Relaxed structures: R-3c Al2O3(01-12) on I-42d CuInS2(101)

3 cells of Al2O3(01-12) on 2 of CuInS2(101), with [2-201] along [11-1]; the film is strained by −1.7% and −4.9% in the plane and +3.2% along its normal. The learned potential PET-MAD placed the film on the substrate, for up to three pairs of terminations. DFT then relaxed up to 6 Å on each side of the interface, with the rest of the substrate held and the rest of the film rigid, and the same atoms of each slab alone.

The strained slab of R-3c Al2O3(01-12) alone (60 Al and 90 O atoms), relaxed in r2SCAN+rVV10:
150
Lattice="-2.7485 6.1944 0 -8.2456 -6.1944 0 0 0 30.24" pbc="T T F"
O -5.612 -2.259 6.88
O -8.253 -2.015 6.872
O -10.192 -0.194 6.88
O -1.84 0.05 6.872
O -3.779 1.871 6.88
O -6.421 2.115 6.872
Al -5.403 -3.941 7.291
Al -9.984 -1.876 7.291
Al -6.866 -1.049 7.292
Al -3.571 0.189 7.291
Al -0.453 1.016 7.292
Al -5.034 3.081 7.292
O -7.136 -4.229 7.886
O -3.23 -1.624 7.889
O -5.304 -0.099 7.886
O -7.811 0.441 7.888
O -1.398 2.506 7.888
O -3.471 4.031 7.886
Al -8.11 -2.878 8.672
Al -4.881 -1.797 8.673
Al -1.696 -0.813 8.672
Al -9.462 0.268 8.673
Al -6.277 1.252 8.672
Al -3.049 2.333 8.673
O -4.823 -3.562 9.086
O -6.765 -1.74 9.086
O -9.404 -1.497 9.086
O -0.351 0.325 9.087
O -2.991 0.568 9.086
O -4.932 2.39 9.086
O -8.447 -3.459 10.411
O -2.034 -1.394 10.411
O -4.674 -1.152 10.409
O -6.615 0.67 10.411
O -9.255 0.913 10.409
O -2.842 2.978 10.409
Al -8.363 -5.22 10.78
Al -9.729 -2.101 10.78
Al -6.531 -1.09 10.78
Al -3.316 -0.037 10.78
Al -7.897 2.028 10.78
Al -4.699 3.04 10.78
O -6.117 -2.803 11.54
O -8.188 -1.275 11.541
O -1.774 0.79 11.541
O -4.284 1.326 11.54
O -6.355 2.854 11.541
O -2.452 5.456 11.54
Al -7.773 -2.986 12.291
Al -4.576 -1.979 12.293
Al -1.359 -0.922 12.291
Al -9.157 0.086 12.293
Al -5.94 1.143 12.291
Al -2.744 2.151 12.293
O -7.692 -4.75 12.636
O -9.632 -2.923 12.64
O -3.219 -0.858 12.64
O -5.859 -0.62 12.636
O -7.8 1.207 12.64
O -4.027 3.509 12.636
O -4.921 -2.568 14.011
O -7.563 -2.331 14.009
O -9.502 -0.503 14.011
O -1.149 -0.267 14.009
O -3.089 1.561 14.011
O -5.73 1.798 14.009
Al -8.038 -5.339 14.355
Al -9.424 -2.267 14.357
Al -6.206 -1.209 14.355
Al -3.01 -0.202 14.357
Al -7.591 1.863 14.357
Al -4.373 2.92 14.355
O -6.497 -4.515 15.118
O -9.009 -3.977 15.115
O -2.595 -1.913 15.115
O -4.665 -0.385 15.118
O -7.176 0.152 15.115
O -2.832 3.744 15.118
Al -7.467 -3.154 15.876
Al -4.25 -2.096 15.874
Al -8.831 -0.031 15.874
Al -5.635 0.976 15.876
Al -2.418 2.033 15.874
Al -3.802 5.106 15.876
O -6.11 -2.033 16.223
O -8.75 -1.795 16.22
O -10.691 0.032 16.223
O -2.337 0.27 16.22
O -4.277 2.097 16.223
O -6.918 2.335 16.22
O -7.812 -3.743 17.594
O -4.04 -1.441 17.592
O -5.98 0.387 17.594
O -8.621 0.624 17.592
O -2.208 2.688 17.592
O -4.147 4.516 17.594
Al -7.734 -5.506 17.94
Al -9.097 -2.384 17.938
Al -5.902 -1.377 17.94
Al -2.683 -0.319 17.938
Al -7.264 1.746 17.938
Al -4.069 2.753 17.94
O -5.486 -3.087 18.698
O -7.556 -1.56 18.701
O -10.067 -1.022 18.698
O -1.143 0.505 18.701
O -3.654 1.042 18.698
O -5.723 2.57 18.701
Al -7.142 -3.271 19.458
Al -3.945 -2.261 19.458
Al -8.526 -0.196 19.458
Al -5.31 0.858 19.458
Al -2.112 1.868 19.458
Al -3.478 4.988 19.458
O -7.056 -5.032 19.821
O -8.999 -3.212 19.823
O -2.586 -1.147 19.823
O -5.224 -0.902 19.821
O -7.167 0.917 19.823
O -3.391 3.228 19.821
O -4.27 -2.864 21.148
O -6.91 -2.622 21.148
O -8.851 -0.799 21.148
O -2.438 1.265 21.148
O -5.078 1.508 21.148
O -3.245 5.637 21.148
Al -8.795 -2.567 21.561
Al -5.564 -1.482 21.561
Al -2.382 -0.502 21.561
Al -10.145 0.582 21.561
Al -6.963 1.563 21.561
Al -3.732 2.647 21.561
O -8.368 -4.263 22.356
O -4.029 -0.674 22.353
O -6.535 -0.134 22.356
O -8.609 1.391 22.353
O -2.196 3.456 22.353
O -4.703 3.996 22.356
Al -6.806 -3.311 22.942
Al -3.691 -2.487 22.941
Al -8.272 -0.422 22.941
Al -4.973 0.819 22.942
Al -1.858 1.643 22.941
Al -3.141 4.948 22.942
O -5.416 -2.351 23.368
O -8.059 -2.104 23.358
O -9.997 -0.286 23.368
O -1.645 -0.039 23.358
O -3.584 1.779 23.368
O -6.226 2.026 23.358

The interface (60 Al, 20 Cu, 20 In, 90 O and 40 S atoms), relaxed in r2SCAN+rVV10:
230
Lattice="-2.7485 6.1944 0 -8.2456 -6.1944 0 0 0 56" pbc="T T F"
S -6.893 -0.528 7.086
S -1.396 -0.528 7.086
S -9.383 -2.906 8.287
S -3.886 -2.906 8.287
In -7.856 1.217 8.371
In -2.358 1.217 8.371
In -5.48 -1.175 8.951
In -2.731 5.019 8.951
S -9.729 0.827 9.869
S -4.232 0.827 9.869
Cu -8.348 -3.522 10.226
Cu -5.6 2.673 10.226
S -7.009 -1.733 10.871
S -4.26 4.461 10.871
Cu -8.227 0.115 11.473
Cu -2.73 0.115 11.473
S -6.885 1.922 11.982
S -1.388 1.922 11.982
In -5.497 -2.343 12.73
In -2.748 3.852 12.73
S -9.46 -0.489 13.346
S -3.963 -0.489 13.346
In -8.246 -4.83 13.962
In -5.497 1.364 13.962
S -6.871 -2.906 14.721
S -4.123 3.289 14.721
Cu -8.246 -1.123 15.194
Cu -2.748 -1.123 15.194
S -7.031 0.73 15.809
S -1.534 0.73 15.809
Cu -5.497 -3.61 16.425
Cu -2.748 2.584 16.425
S -9.62 -1.828 16.898
S -4.123 -1.828 16.898
In -8.246 -6.098 17.657
In -5.497 0.097 17.657
S -6.712 -4.244 18.272
S -3.963 1.95 18.272
In -8.246 -2.391 18.888
In -5.497 3.803 18.888
S -6.871 -0.467 19.647
S -1.374 -0.467 19.647
Cu -8.246 1.316 20.12
Cu -2.748 1.316 20.12
S -4.282 -3.025 20.736
S -1.534 3.17 20.736
Cu -5.497 -1.171 21.351
Cu -2.748 5.023 21.351
S -9.62 0.611 21.824
S -4.123 0.611 21.824
In -8.246 -3.659 22.583
In -5.497 2.536 22.583
S -6.712 -1.805 23.199
S -3.963 4.389 23.199
In -8.246 0.048 23.814
In -2.748 0.048 23.814
S -6.871 1.973 24.573
S -1.374 1.973 24.573
Cu -5.497 -2.439 25.046
Cu -2.748 3.755 25.046
S -9.78 -0.586 25.662
S -4.282 -0.586 25.662
Cu -8.299 -4.991 26.29
Cu -5.445 1.31 26.252
S -6.95 -3.156 26.638
S -4.062 3.059 26.779
In -2.552 -1.065 27.409
In -8.437 -1.401 27.597
S -6.826 0.441 27.929
S -1.176 0.852 28.253
In -5.463 -3.785 28.484
In -2.89 2.582 28.972
S -3.899 -2.041 29.25
Cu -5.466 -0.425 29.391
S -9.959 -1.442 29.649
Cu -8.241 -5.483 30.223
S -4.138 1.012 30.407
Cu -5.449 2.802 30.422
S -6.76 -3.733 30.523
Cu -8.051 -1.922 30.58
O -7.17 -1.331 32.341
O -0.702 0.701 32.281
O -5.329 2.834 32.444
O -4.542 -1.602 32.452
O -9.098 0.419 32.501
O -2.671 2.561 32.471
Al -5.924 -2.675 32.624
Al -4.06 1.497 32.691
Al -9.186 -3.816 32.832
Al -2.808 -1.682 32.879
Al -10.488 -0.546 32.868
Al -7.366 0.339 32.878
O -5.638 0.619 33.415
O -7.697 2.124 33.439
O -3.805 4.759 33.447
O -7.477 -3.52 33.451
O -9.522 -2.004 33.477
O -3.115 0.07 33.461
Al -6.495 -4.871 34.234
Al -4.711 -0.769 34.211
Al -6.042 2.305 34.234
Al -2.842 3.352 34.213
Al -7.875 -1.852 34.26
Al -1.503 0.218 34.295
O -3.375 -2.125 34.645
O -6.043 -1.889 34.627
O -10.616 0.19 34.634
O -1.525 1.978 34.631
O -4.191 2.238 34.625
O -7.937 -0.076 34.651
O -6.16 -4.306 35.968
O -8.105 -2.487 35.982
O -1.692 -0.427 35.989
O -4.338 -0.177 35.959
O -6.27 1.65 35.965
O -2.496 3.951 35.957
Al -6.243 -2.541 36.327
Al -3.061 -1.536 36.341
Al -7.622 0.533 36.341
Al -4.414 1.586 36.32
Al -1.217 2.595 36.336
Al -2.575 5.709 36.34
O -8.493 -4.965 37.094
O -4.592 -2.362 37.097
O -6.661 -0.832 37.1
O -9.169 -0.295 37.094
O -2.756 1.768 37.09
O -4.829 3.297 37.095
Al -6.837 -4.78 37.849
Al -5.005 -0.65 37.849
Al -3.173 3.479 37.849
Al -8.202 -1.658 37.851
Al -1.788 0.407 37.851
Al -6.369 2.472 37.851
O -6.918 -3.017 38.195
O -9.559 -2.779 38.198
O -3.146 -0.714 38.198
O -5.086 1.113 38.195
O -7.727 1.351 38.198
O -3.254 5.243 38.195
O -5.215 -1.305 39.567
O -7.857 -1.069 39.569
O -9.796 0.759 39.567
O -1.443 0.996 39.569
O -3.383 2.824 39.567
O -6.024 3.061 39.569
Al -6.572 -2.427 39.913
Al -3.354 -1.37 39.915
Al -7.935 0.695 39.915
Al -4.74 1.702 39.913
Al -1.522 2.76 39.915
Al -2.908 5.832 39.913
O -5.601 -3.789 40.673
O -8.113 -3.252 40.676
O -10.182 -1.724 40.673
O -1.7 -1.187 40.676
O -3.769 0.34 40.673
O -6.281 0.878 40.676
Al -7.143 -4.613 41.434
Al -8.527 -1.541 41.432
Al -5.311 -0.483 41.434
Al -2.114 0.524 41.432
Al -6.695 2.589 41.432
Al -3.478 3.646 41.434
O -4.027 -1.842 41.778
O -6.668 -1.604 41.781
O -8.608 0.223 41.778
O -0.255 0.461 41.781
O -2.195 2.288 41.778
O -4.836 2.526 41.781
O -6.798 -4.024 43.152
O -8.738 -2.196 43.15
O -2.324 -0.131 43.15
O -4.966 0.106 43.152
O -6.905 1.934 43.15
O -3.133 4.236 43.152
Al -6.876 -2.26 43.498
Al -3.681 -1.253 43.496
Al -0.463 -0.195 43.498
Al -8.262 0.812 43.496
Al -5.044 1.87 43.498
Al -1.849 2.877 43.496
O -5.222 -2.077 44.259
O -7.291 -0.55 44.256
O -9.803 -0.012 44.259
O -0.878 1.515 44.256
O -3.39 2.053 44.259
O -5.459 3.58 44.256
Al -7.468 -4.495 45.016
Al -8.833 -1.376 45.016
Al -5.635 -0.365 45.016
Al -2.42 0.689 45.016
Al -7.001 2.754 45.016
Al -3.803 3.764 45.016
O -7.554 -2.735 45.379
O -1.141 -0.67 45.379
O -3.779 -0.425 45.381
O -5.722 1.395 45.379
O -8.36 1.64 45.381
O -1.947 3.705 45.381
O -7.7 -5.145 46.706
O -3.926 -2.837 46.706
O -5.868 -1.015 46.706
O -8.507 -0.773 46.706
O -2.094 1.292 46.706
O -4.035 3.114 46.706
Al -7.214 -2.154 47.119
Al -3.983 -1.07 47.119
Al -0.8 -0.09 47.119
Al -8.564 0.995 47.119
Al -5.381 1.975 47.119
Al -2.151 3.059 47.119
O -6.242 -3.503 47.914
O -8.749 -2.963 47.911
O -2.336 -0.898 47.911
O -4.41 0.627 47.914
O -6.917 1.167 47.911
O -2.578 4.756 47.914
Al -7.804 -4.456 48.5
Al -4.506 -3.215 48.499
Al -9.087 -1.15 48.499
Al -5.972 -0.326 48.5
Al -2.674 0.915 48.499
Al -4.14 3.804 48.5
O -4.719 -1.533 48.916
O -7.361 -1.286 48.926
O -9.3 0.532 48.916
O -0.948 0.779 48.926
O -2.887 2.597 48.916
O -5.529 2.843 48.926
